Relaxed structures: PbO on phosphorene

In the stack, the two sheets are strained by up to about 3% to share a cell.

The stack (O20P40Pb20), relaxed in r2SCAN+rVV10:
80
Lattice="11.0021 0 0 -2.8071 13.8902 0 0 0 22.0995" pbc="T T F"
P 10.824 0.382 7.01
P 8.703 1.01 7.002
P 2.84 1.766 6.999
P 0.719 2.403 7.004
P 5.855 3.156 7.006
P 3.734 3.788 7.01
P 8.878 4.545 7.011
P 6.759 5.173 7.006
P 0.899 5.934 6.992
P -1.224 6.565 6.971
P 3.915 7.325 6.971
P 1.793 7.959 6.997
P 6.935 8.716 7.008
P 4.815 9.345 7.014
P -1.041 10.098 7.013
P 7.842 10.731 7.001
P 1.977 11.487 6.992
P -0.147 12.121 6.978
P 4.994 12.881 6.988
P 2.873 13.51 7.007
P 5.321 0.376 9.096
P 3.192 1.01 9.083
P 8.335 1.763 9.089
P 6.216 2.405 9.091
P 0.363 3.153 9.092
P 9.242 3.788 9.1
P 3.38 4.546 9.093
P 1.251 5.187 9.086
P 6.391 5.935 9.084
P 4.269 6.573 9.051
P 9.417 7.314 9.055
P 7.297 7.957 9.087
P 1.442 8.706 9.092
P -0.687 9.342 9.101
P 4.456 10.101 9.101
P 2.332 10.742 9.083
P 7.482 11.487 9.081
P 5.363 12.125 9.07
P -0.496 12.87 9.063
P -2.623 13.512 9.092
Pb 4.435 1.564 12.664
Pb 9.935 1.56 12.654
Pb 1.67 4.33 12.668
Pb 7.171 4.333 12.652
Pb -1.088 7.116 12.672
Pb 4.414 7.12 12.671
Pb 1.643 9.893 12.671
Pb 7.144 9.891 12.655
Pb -1.125 12.671 12.671
Pb 4.377 12.674 12.661
O 0.307 0.175 13.888
O 3.061 0.172 13.888
O 5.81 0.172 13.888
O 8.562 0.172 13.884
O 3.053 2.946 13.882
O 5.801 2.948 13.894
O 8.553 2.947 13.879
O 0.302 2.95 13.895
O 0.29 5.725 13.885
O 3.038 5.724 13.892
O 5.793 5.722 13.884
O 8.54 5.727 13.889
O 0.28 8.507 13.902
O 3.028 8.504 13.885
O 5.78 8.506 13.899
O 8.527 8.507 13.884
O 0.262 11.285 13.882
O 3.012 11.28 13.896
O 5.764 11.284 13.879
O 8.515 11.283 13.895
Pb 1.679 1.559 15.11
Pb 7.185 1.56 15.108
Pb 4.422 4.338 15.109
Pb 9.916 4.335 15.108
Pb 1.659 7.114 15.111
Pb 7.16 7.114 15.11
Pb -1.11 9.894 15.111
Pb 4.399 9.896 15.11
Pb 1.633 12.673 15.109
Pb 7.13 12.672 15.108
